Relaxed structures from a DFT study of Cl on O's site in amorphous In-Ga-Zn oxide (In:Ga:Zn = 2:2:1)

They can include metastable forms and reference structures, such as a clean host or a free molecule. Learned potentials proposed many of the starting structures, and made any amorphous part.

A periodic cell (ClGa28In28O97Zn14, charge +1), relaxed in r2SCAN:
168
Lattice="13.0333 0 0 0 13.0333 0 0 0 13.0333" pbc="T T T"
O 0.589 0.236 0.112
Zn 0.743 2.2 0.073
O 11.203 2.477 0.15
In 7.128 2.65 0.267
O 1.752 6.323 0.298
O 8.112 11.351 0.324
O 10.478 5.549 0.444
In 11.734 12.287 0.447
Ga 4.568 0.173 0.478
O 5.4 9.804 0.607
O 2.171 3.425 0.735
Zn 3.408 10.413 0.734
O 6.424 0.806 0.857
Zn 12.749 9.356 1.187
In 8.531 5.864 1.375
Ga 6.796 10.821 1.509
O 3.343 1.118 1.621
Ga 3.049 6.231 1.637
O 11.896 7.652 1.656
O 4.182 4.789 1.789
In 5.67 8.046 1.824
O 10.616 0.319 1.945
O 7.52 3.941 1.857
O 3.64 7.896 1.942
O 12.841 11.106 1.867
Ga 11.35 2.055 1.958
Ga 3.403 2.995 2.043
O 5.333 11.943 2.015
In 1.452 0.178 2.082
O 0.15 1.995 2.214
O 7.439 9.186 2.259
O 2.603 11.277 2.313
O 6.623 6.311 2.441
Ga 5.82 4.622 2.682
O 5.278 2.612 2.795
O 12.681 5.029 2.795
O 10.308 3.253 2.872
O 1.022 8.819 2.885
In 6.269 0.608 2.985
Ga 0.204 6.897 2.952
O 9.642 6.244 3.058
O 8.011 11.602 3.145
O 1.962 6.232 3.151
Ga 10.944 4.949 3.272
Zn 10.645 7.873 3.35
Ga 1.063 10.665 3.317
Ga 9.384 12.85 3.262
O 8.181 1.199 3.447
Zn 8.445 3.051 3.358
Zn 2.808 8.363 3.701
O 4.858 9.338 3.712
O 2.641 3.258 3.774
Zn 0.502 3.433 3.82
Ga 8.241 9.863 3.804
In 4.117 11.28 3.819
O 10.052 9.583 3.871
O 0.775 12.459 3.948
O 5.141 4.673 4.492
O 12.217 7.382 4.458
Zn 4.379 2.671 4.575
O 5.283 12.791 4.608
O 10.492 12.58 4.749
Zn 12.407 0.312 4.845
In 2.864 5.233 4.783
O 2.339 10.364 4.834
O 12.463 2.228 4.969
O 7.931 3.893 5.056
Zn 11.008 10.651 5.117
O 10.913 4.883 5.156
In 5.588 8.215 5.223
O 3.431 7.26 5.267
O 7.412 9.397 5.374
O 0.799 4.808 5.513
Ga 6.473 4.846 5.772
Ga 9.522 4.068 5.928
In 12.325 6.179 6.097
O 6.55 6.651 6.059
O 5.099 2.115 6.176
O 12.68 10.289 6.185
Ga 1.494 10.668 6.472
In 5.889 0.247 6.568
Ga 12.058 2.351 6.734
O 7.88 0.795 6.789
O 3.095 4.484 6.752
O 9.829 10.853 6.872
In 9.784 12.958 6.868
O 11.817 0.495 7.006
O 4.25 12.123 7.134
O 10.299 2.953 7.18
O 5.002 8.546 7.193
Ga 1.348 4.577 7.337
Cl 8.764 5.641 7.323
In 2.896 7.676 7.271
In 8.276 9.367 7.28
O 10.164 8.258 7.367
O 1.407 12.269 7.387
O 1.034 6.617 7.509
O 5.997 4.565 7.561
In 4.24 3.1 7.736
O 2.462 9.658 7.717
In 11.491 9.811 7.831
O 0.154 3.194 7.88
In 4.671 10.348 8.105
Ga 2.903 13.021 8.121
O 11.634 5.734 8.154
In 6.032 6.873 8.173
O 2.738 1.79 8.339
O 6.837 10.648 8.285
Zn 12.862 12.706 8.493
Ga 7.83 1.288 8.644
O 4.016 6.57 8.705
Ga 10.488 7.122 8.748
O 6.042 0.813 8.81
O 7.705 7.962 8.813
O 9.404 0.425 8.955
In 9.975 4.064 9.009
O 8.034 3.077 9.185
Ga 6.548 4.12 9.306
O 1.642 4.684 9.283
O 11.788 11.222 9.307
O 11.933 8.328 9.436
In 0.123 6.476 9.562
In 1.14 2.563 9.723
O 4.912 3.404 9.659
O 3.529 12.366 9.784
O 0.432 0.656 9.981
Ga 3.019 5.777 9.956
O 9.731 6.004 9.991
O 4.506 9.606 10.019
Ga 7.317 10.471 10.058
Zn 10.205 12.156 10.101
O 6.495 5.769 10.189
O 9.145 10.552 10.318
Ga 5.218 13.02 10.28
O 1.884 7.205 10.475
Zn 2.791 10.158 10.52
O 10.701 3.089 10.639
In 8.257 7.188 10.873
In 12.4 9.909 10.932
O 1.157 10.916 10.854
O 6.543 11.917 10.944
O 7.21 9.031 11.339
O 2.328 1.9 11.39
In 1.856 12.847 11.379
In 4.117 2.869 11.482
O 3.329 4.876 11.505
O 12.275 6.166 11.487
O 5.067 1.045 11.792
Ga 10.201 1.703 11.785
O 0.406 3.673 11.757
In 5.137 8.835 11.812
O 10.711 13.014 11.759
O 8.38 1.612 12.059
In 11.471 4.345 12.137
Ga 5.981 5.603 12.074
Ga 1.712 7.819 12.218
O 9.842 8.006 12.205
O 2.99 9.113 12.333
In 9.211 9.947 12.348
Zn 7.541 12.892 12.348
O 5.734 3.834 12.427
O 0.025 8.524 12.438
Ga 1.768 4.671 12.5
O 7.729 5.979 12.533
O 11.241 10.457 12.616
O 3.427 12.04 12.659
O 5.084 7.003 12.753
Ga 11.379 7.144 12.874

A periodic cell (ClGa28In28O97Zn14, charge +1), relaxed in HSE06:
168
Lattice="13.0333 0 0 0 13.0333 0 0 0 13.0333" pbc="T T T"
O 0.569 0.275 0.134
Zn 0.622 2.258 0.156
O 11.24 2.497 0.17
In 7.092 2.619 0.274
O 1.786 6.31 0.266
O 8.11 11.304 0.331
O 10.479 5.554 0.413
Ga 4.549 0.176 0.462
In 11.739 12.273 0.451
O 5.414 9.771 0.605
Zn 3.444 10.422 0.749
O 2.121 3.432 0.769
O 6.392 0.782 0.855
Zn 12.808 9.331 1.188
In 8.541 5.815 1.351
Ga 6.795 10.79 1.524
O 3.325 1.113 1.607
Ga 3.042 6.196 1.633
O 11.914 7.642 1.639
O 7.516 3.904 1.847
O 4.181 4.756 1.768
In 5.691 7.998 1.782
O 12.852 11.094 1.844
O 10.611 0.307 1.947
Ga 11.324 2.046 1.978
Ga 3.383 2.986 2.041
O 3.687 7.83 1.96
O 5.333 11.914 2.019
In 1.444 0.184 2.079
O 0.121 1.988 2.245
O 7.395 9.167 2.309
O 2.611 11.295 2.312
O 6.636 6.271 2.381
Ga 5.817 4.6 2.659
O 5.269 2.583 2.785
O 12.665 5.022 2.807
O 10.294 3.247 2.889
Ga 0.201 6.879 2.946
O 1.044 8.825 2.88
In 6.249 0.583 2.979
O 9.646 6.231 3.022
O 1.954 6.217 3.139
O 8.023 11.574 3.146
Ga 10.934 4.94 3.285
Zn 10.651 7.859 3.335
Ga 1.073 10.676 3.306
Ga 9.375 12.835 3.263
O 8.158 1.172 3.418
Zn 8.43 3.026 3.374
Zn 2.828 8.353 3.688
O 2.645 3.265 3.776
Zn 0.493 3.433 3.837
O 4.803 9.335 3.751
Ga 8.235 9.847 3.826
In 4.105 11.276 3.828
O 10.038 9.553 3.893
O 0.746 12.471 3.916
O 12.226 7.376 4.449
O 5.162 4.661 4.468
Zn 4.39 2.677 4.564
O 5.277 12.775 4.608
Zn 12.392 0.329 4.838
In 2.856 5.233 4.779
O 2.312 10.408 4.83
O 10.482 12.574 4.751
O 12.448 2.24 4.993
O 7.952 3.898 5.066
Zn 10.986 10.638 5.134
O 10.908 4.911 5.162
In 5.587 8.233 5.233
O 3.424 7.24 5.269
O 7.406 9.399 5.399
O 0.805 4.818 5.514
Ga 6.485 4.858 5.749
Ga 9.531 4.101 5.95
O 6.544 6.657 6.036
In 12.343 6.185 6.086
O 5.085 2.094 6.171
O 12.666 10.284 6.214
Ga 1.482 10.662 6.476
In 5.876 0.237 6.566
O 3.093 4.475 6.736
O 7.869 0.757 6.785
Ga 12.049 2.358 6.756
O 9.819 10.855 6.883
In 9.778 12.943 6.872
O 11.795 0.51 7.018
O 10.308 3.001 7.208
O 5.005 8.533 7.198
O 4.265 12.111 7.171
Ga 1.353 4.588 7.334
Cl 8.759 5.659 7.333
In 2.904 7.664 7.264
In 8.26 9.371 7.303
O 10.138 8.294 7.417
O 1.411 12.253 7.406
O 5.998 4.571 7.532
O 1.059 6.613 7.505
In 4.227 3.091 7.708
O 2.485 9.641 7.671
O 0.168 3.203 7.873
In 11.476 9.83 7.853
O 11.664 5.787 8.126
In 4.656 10.319 8.114
Ga 2.906 13.011 8.129
In 6.032 6.859 8.152
O 2.738 1.781 8.312
O 6.825 10.628 8.299
Zn 12.865 12.718 8.498
Ga 7.824 1.267 8.63
O 4.025 6.574 8.707
O 6.045 0.797 8.812
Ga 10.513 7.132 8.75
O 7.683 7.942 8.808
O 9.398 0.417 8.942
In 9.924 4.059 9.034
O 8.014 3.061 9.166
Ga 6.541 4.116 9.268
O 1.649 4.684 9.274
O 11.797 11.229 9.321
O 11.956 8.351 9.435
In 0.137 6.502 9.549
O 4.912 3.394 9.613
In 1.162 2.576 9.699
O 3.516 12.402 9.809
Ga 3.022 5.771 9.947
O 0.417 0.7 9.976
O 9.734 6.008 9.969
O 4.544 9.704 10.066
Ga 7.296 10.485 10.072
Zn 10.216 12.176 10.118
O 6.508 5.745 10.171
O 9.122 10.59 10.324
Ga 5.218 13.024 10.284
O 1.891 7.184 10.473
O 10.646 3.115 10.675
Zn 2.884 10.351 10.687
In 8.263 7.192 10.854
In 12.448 9.929 10.932
O 1.165 10.982 10.916
O 6.545 11.937 10.957
O 7.217 9.025 11.324
O 2.347 1.945 11.353
In 4.143 2.871 11.434
In 1.809 12.93 11.403
O 3.338 4.856 11.486
O 12.261 6.186 11.458
O 10.726 0.006 11.778
O 5.056 1.053 11.792
Ga 10.206 1.719 11.83
O 0.397 3.686 11.763
In 5.156 8.818 11.802
Ga 6.017 5.588 12.047
O 8.396 1.598 12.131
In 11.479 4.369 12.116
Ga 1.738 7.817 12.202
O 9.847 8.017 12.183
In 9.23 9.952 12.321
O 5.757 3.822 12.392
O 0.06 8.535 12.425
O 3.018 9.107 12.351
Zn 7.551 12.868 12.378
Ga 1.789 4.643 12.487
O 7.751 5.985 12.513
O 11.248 10.474 12.575
O 3.415 12.038 12.638
O 5.119 6.991 12.716
Ga 11.376 7.151 12.857

A periodic cell (ClGa28In28O97Zn14, charge -1), relaxed in r2SCAN:
168
Lattice="13.0333 0 0 0 13.0333 0 0 0 13.0333" pbc="T T T"
In 6.984 2.563 0.021
O 0.692 0.225 0.111
O 11.043 2.573 0.243
O 10.523 5.609 0.306
O 1.804 6.457 0.299
Ga 4.505 0.468 0.392
O 8.093 11.269 0.49
In 11.844 12.317 0.532
O 5.481 9.717 0.626
O 1.65 3.687 0.708
O 6.327 0.758 0.84
Zn 3.575 10.595 0.867
In 8.61 5.66 1.316
Zn 13.03 9.319 1.303
O 3.256 1.36 1.532
Ga 3.116 6.09 1.524
In 5.889 7.789 1.512
O 7.63 3.746 1.609
O 4.145 4.519 1.607
O 12.084 7.576 1.671
Ga 6.77 10.697 1.662
Ga 2.895 3.149 1.924
O 12.948 11.128 1.918
O 10.649 0.291 2.004
Ga 11.326 2.079 2.014
In 1.413 0.234 2.145
O 4.028 7.45 2.199
O 5.385 11.832 2.173
O 6.678 6.033 2.318
O 7.439 9.04 2.337
O 0.097 1.925 2.367
O 2.688 11.495 2.427
Ga 5.786 4.413 2.593
O 12.568 4.819 2.81
O 1.265 8.98 2.848
Ga 0.198 6.577 2.887
In 6.364 0.497 2.997
O 5.62 2.524 2.985
O 10.245 3.193 3.006
O 1.952 6.058 3
O 9.693 6.219 2.979
O 8.092 11.472 3.236
Zn 8.325 2.97 3.305
Zn 10.762 7.812 3.295
Ga 9.437 12.757 3.319
Ga 10.87 4.875 3.428
Ga 1.177 10.759 3.416
O 8.251 1.1 3.499
Zn 2.932 8.345 3.563
O 2.526 3.238 3.744
O 4.723 9.397 3.738
O 10.098 9.477 3.869
Ga 8.283 9.723 3.866
Zn 0.397 3.356 3.964
In 4.145 11.335 4.006
O 0.758 12.516 4.038
O 12.349 7.312 4.327
Zn 4.335 2.625 4.431
O 5.006 4.649 4.397
O 5.482 12.718 4.699
In 2.787 5.236 4.763
Zn 12.344 0.275 4.933
O 10.475 12.463 4.853
O 7.892 4.002 4.967
O 2.349 10.501 4.99
O 12.328 2.189 5.081
O 3.311 7.252 5.205
In 5.504 8.233 5.175
Zn 10.994 10.524 5.164
O 10.812 4.985 5.278
O 7.424 9.248 5.412
O 0.675 4.846 5.507
Ga 6.343 4.854 5.683
Ga 9.4 4.135 5.986
O 4.579 1.905 6.121
O 6.226 6.605 6.137
In 12.226 6.37 6.162
O 12.621 10.415 6.237
In 5.865 0.383 6.604
Ga 1.413 10.732 6.551
O 2.989 4.529 6.728
O 7.879 0.839 6.826
Ga 11.925 2.326 6.84
In 9.704 12.781 6.945
O 10.957 7.835 7.044
O 4.706 8.863 7.022
O 9.783 10.628 6.951
O 11.704 0.469 7.133
O 10.183 3.001 7.227
In 2.81 7.718 7.173
O 4.257 12.181 7.186
O 6.092 4.083 7.338
Ga 1.23 4.603 7.315
Cl 8.65 5.747 7.424
In 8.172 9.249 7.416
O 0.975 6.632 7.493
O 1.417 12.327 7.466
In 4.173 3.164 7.674
O 0.154 3.119 7.892
O 2.002 9.527 7.862
In 11.529 9.659 7.873
Ga 2.917 0.073 8.154
In 5.988 7.383 8.229
In 4.82 10.52 8.235
O 11.666 5.549 8.37
O 6.926 10.729 8.429
O 2.779 1.859 8.486
Zn 12.825 12.662 8.543
O 4.023 6.647 8.592
Ga 7.861 1.406 8.662
Ga 10.553 7.095 8.776
O 6.04 0.975 8.852
O 9.331 0.363 8.978
In 9.982 4.108 9.064
Ga 6.518 4.287 9.138
O 9.197 8.355 9.097
O 1.636 4.757 9.245
O 7.985 3.167 9.268
O 11.732 11.159 9.323
O 4.726 3.906 9.578
In 0.204 6.476 9.569
O 12.05 8.281 9.56
In 1.12 2.532 9.738
Zn 2.347 9.576 9.823
O 3.599 12.457 9.797
Ga 3.098 5.789 9.872
O 4.278 9.467 9.894
O 0.546 0.556 10.003
O 6.7 5.911 10.062
O 9.909 5.897 10.211
Ga 7.37 10.611 10.216
Zn 10.307 12.265 10.18
Ga 5.224 0.155 10.318
O 1.986 7.417 10.424
O 10.59 2.969 10.649
O 1.232 10.738 10.812
O 9.06 10.936 10.755
In 8.52 7.33 10.896
In 12.385 9.902 10.989
O 6.366 11.944 11.055
O 7.112 9.004 11.151
In 1.963 12.674 11.332
O 2.39 1.874 11.447
In 4.04 3.115 11.38
O 0.265 3.511 11.517
O 3.033 4.959 11.509
O 12.706 6.005 11.705
In 5.019 8.989 11.745
O 10.916 0.051 11.815
O 5.115 1.35 11.755
Ga 10.161 1.668 11.899
Ga 6.145 5.766 11.896
O 8.345 1.423 12.032
In 11.371 4.32 12.012
O 5.815 4 12.205
Ga 1.817 7.952 12.242
O 10.086 8.11 12.214
Ga 1.329 4.9 12.344
Zn 7.535 12.732 12.434
O 0.065 8.528 12.485
O 7.728 6.376 12.619
O 5.044 7.037 12.559
O 3.047 9.204 12.603
In 9.351 9.988 12.569
O 11.344 10.518 12.704
O 3.545 12.161 12.704
Zn 0.861 2.129 12.827
Ga 11.581 7.156 12.909

A periodic cell (ClGa28In28O97Zn14, charge -1), relaxed in HSE06:
168
Lattice="13.0333 0 0 0 13.0333 0 0 0 13.0333" pbc="T T T"
In 7.003 2.556 0.035
O 0.692 0.24 0.105
Ga 4.439 0.562 0.324
O 11.088 2.553 0.267
O 10.557 5.618 0.254
O 1.833 6.476 0.274
O 8.079 11.221 0.492
In 11.856 12.324 0.521
O 5.503 9.664 0.628
O 1.562 3.714 0.696
O 6.245 0.777 0.835
Zn 3.628 10.627 0.863
In 8.659 5.587 1.248
Zn 0.019 9.306 1.323
O 3.225 1.411 1.52
O 7.975 3.63 1.452
Ga 3.09 6.13 1.54
In 5.924 7.717 1.47
O 4.052 4.524 1.617
O 12.095 7.563 1.665
Ga 6.786 10.63 1.683
Ga 2.784 3.179 1.922
O 12.971 11.134 1.881
O 10.667 0.269 2.014
Ga 11.337 2.06 2.042
In 1.405 0.236 2.132
O 6.678 5.892 2.204
O 5.439 11.769 2.216
O 4.109 7.378 2.279
O 0.109 1.914 2.398
O 7.406 8.977 2.392
O 2.708 11.536 2.423
Ga 5.63 4.466 2.652
O 12.546 4.792 2.837
O 1.3 9.013 2.845
O 9.696 6.166 2.93
Ga 0.162 6.54 2.892
In 6.346 0.491 2.958
O 5.71 2.604 2.976
O 1.925 6.079 3.004
O 10.286 3.117 3.115
O 8.132 11.423 3.233
Zn 8.313 2.953 3.267
Zn 10.742 7.765 3.288
Ga 9.436 12.739 3.32
Ga 1.202 10.782 3.401
O 8.226 1.063 3.457
Ga 10.848 4.832 3.454
Zn 2.942 8.341 3.577
O 2.523 3.249 3.755
O 4.681 9.414 3.788
O 10.091 9.421 3.902
Ga 8.288 9.692 3.889
Zn 0.382 3.34 4.002
In 4.143 11.353 4.003
O 0.737 12.517 4.009
O 12.339 7.3 4.324
Zn 4.343 2.621 4.409
O 4.958 4.67 4.436
O 5.379 12.836 4.658
In 2.745 5.249 4.781
Zn 12.337 0.274 4.931
O 10.472 12.45 4.859
O 7.894 3.99 4.969
O 2.34 10.548 4.992
O 12.355 2.173 5.134
O 3.272 7.244 5.225
In 5.506 8.264 5.186
Zn 10.981 10.502 5.178
O 10.787 5.012 5.292
O 7.414 9.274 5.439
O 0.655 4.856 5.524
Ga 6.356 4.865 5.673
Ga 9.394 4.133 5.999
O 4.637 1.967 6.121
O 6.245 6.624 6.078
In 12.216 6.38 6.162
O 12.608 10.411 6.265
Ga 1.401 10.728 6.55
In 5.863 0.406 6.58
O 2.959 4.532 6.734
O 7.881 0.796 6.812
Ga 11.922 2.314 6.878
In 9.709 12.755 6.949
O 4.68 8.862 7.015
O 9.776 10.615 6.961
O 10.97 7.834 7.058
O 11.69 0.466 7.162
O 10.196 3.025 7.249
In 2.799 7.714 7.178
O 4.298 12.186 7.211
O 6.073 4.151 7.338
Ga 1.21 4.614 7.331
Cl 8.643 5.749 7.424
In 8.161 9.239 7.437
O 0.959 6.638 7.497
O 1.435 12.313 7.476
In 4.17 3.197 7.665
O 1.989 9.514 7.849
O 0.154 3.123 7.915
In 11.51 9.659 7.891
Ga 2.93 0.073 8.151
In 5.997 7.368 8.199
In 4.857 10.501 8.217
O 2.785 1.865 8.447
O 11.658 5.553 8.393
O 6.938 10.723 8.436
Zn 12.839 12.652 8.55
Ga 7.869 1.386 8.641
O 4.023 6.66 8.598
O 6.062 0.95 8.836
Ga 10.541 7.099 8.775
O 9.331 0.345 8.962
In 9.974 4.121 9.086
Ga 6.537 4.28 9.128
O 9.216 8.39 9.1
O 7.995 3.152 9.223
O 1.63 4.785 9.249
O 11.731 11.156 9.333
O 4.773 3.845 9.567
In 0.187 6.485 9.564
O 12.052 8.29 9.568
In 1.154 2.529 9.721
Zn 2.356 9.616 9.794
O 3.588 12.493 9.804
Ga 3.062 5.845 9.875
O 4.282 9.526 9.907
O 0.574 0.565 9.999
O 6.712 5.872 10.088
O 9.869 5.928 10.181
Ga 7.358 10.612 10.225
Zn 10.302 12.274 10.197
Ga 5.229 0.159 10.297
O 1.973 7.437 10.42
O 10.518 3.011 10.71
O 1.237 10.743 10.819
O 9.037 10.957 10.773
In 8.516 7.355 10.894
In 12.402 9.906 10.982
O 7.09 8.995 11.121
O 6.344 11.939 11.052
In 1.963 12.679 11.323
O 2.415 1.901 11.444
In 4.062 3.143 11.362
O 0.278 3.513 11.468
O 3.039 4.968 11.485
O 5.109 1.367 11.717
O 12.732 5.999 11.696
In 5.018 8.974 11.74
O 10.926 0.079 11.82
Ga 10.135 1.676 11.945
Ga 6.171 5.749 11.906
In 11.422 4.288 12.043
O 8.332 1.376 12.057
Ga 1.819 7.978 12.233
O 10.086 8.126 12.221
O 5.808 3.997 12.264
Ga 1.337 4.917 12.314
O 5.058 7.027 12.546
O 0.065 8.535 12.484
Zn 7.492 12.7 12.459
O 7.728 6.426 12.634
O 3.065 9.205 12.617
In 9.38 10.006 12.559
O 11.354 10.547 12.666
O 3.524 12.196 12.711
Zn 0.855 2.134 12.784
Ga 11.595 7.166 12.892
